Relaxed point defects in VAsO5 (Pnma)

Each is one defect in a periodic cell, named by the atoms that it adds and removes. Nearby atoms may have rearranged, and its site needn't be the most stable one. Unless it was free, the lattice is the bulk crystal's, which may come from another functional.

F in place of one O atom (As8FO39V8, atomic moments summing to 1 μB), loosely relaxed in r2SCAN:
56
Lattice="0 6.3369 7.3238 0 6.3369 -7.3238 -7.8126 6.3369 0" pbc="T T T"
O -2.951 9.751 -5.585
V -2.563 7.924 -5.46
O -6.883 12.407 -5.398
O -0.987 7.925 -5.028
As -2.982 11.091 -4.555
O -3.356 7.922 -3.712
O -4.411 11.073 -3.661
O -1.567 4.768 -3.607
O -6.332 14.263 -3.611
As -4.783 7.921 -2.792
O -6.732 11.083 -2.387
O -0.928 2.92 -1.935
O -0.928 6.587 -1.901
O -0.914 9.256 -1.89
V -5.208 11.091 -1.907
V -1.324 4.746 -1.765
O -4.787 6.588 -1.77
O -4.781 9.257 -1.77
V -1.324 11.089 -1.765
O -4.802 12.917 -1.759
O -2.843 4.742 -1.269
O -2.843 11.089 -1.271
As -0.91 1.58 -0.909
As -0.925 7.916 -0.869
O -5.46 4.767 -0.058
O -5.46 11.076 -0.058
O -0.503 4.742 -0.025
O -7.297 7.913 -0.021
O -0.504 11.12 -0.025
O -7.297 14.249 0.019
O -2.348 14.259 0.029
O -2.344 7.923 0.073
As -6.886 11.099 0.869
As -6.887 17.431 0.869
O -4.929 14.267 1.248
F -5.041 7.926 1.351
O -2.987 6.081 1.739
O -2.996 9.764 1.74
O -2.947 12.431 1.739
V -6.453 14.265 1.74
V -6.783 7.926 1.881
V -2.605 7.925 1.92
O -6.894 9.776 1.916
O -6.879 12.433 1.898
O -6.895 16.087 1.887
O -1.086 7.927 2.41
As -2.984 11.093 2.769
O -3.418 7.92 3.641
O -6.196 14.264 3.574
O -1.565 4.73 3.716
O -4.413 11.111 3.663
As -4.856 7.92 4.538
O -6.733 11.09 4.938
O -0.941 6.586 5.38
V -5.209 11.086 5.417
O -4.796 9.265 5.562
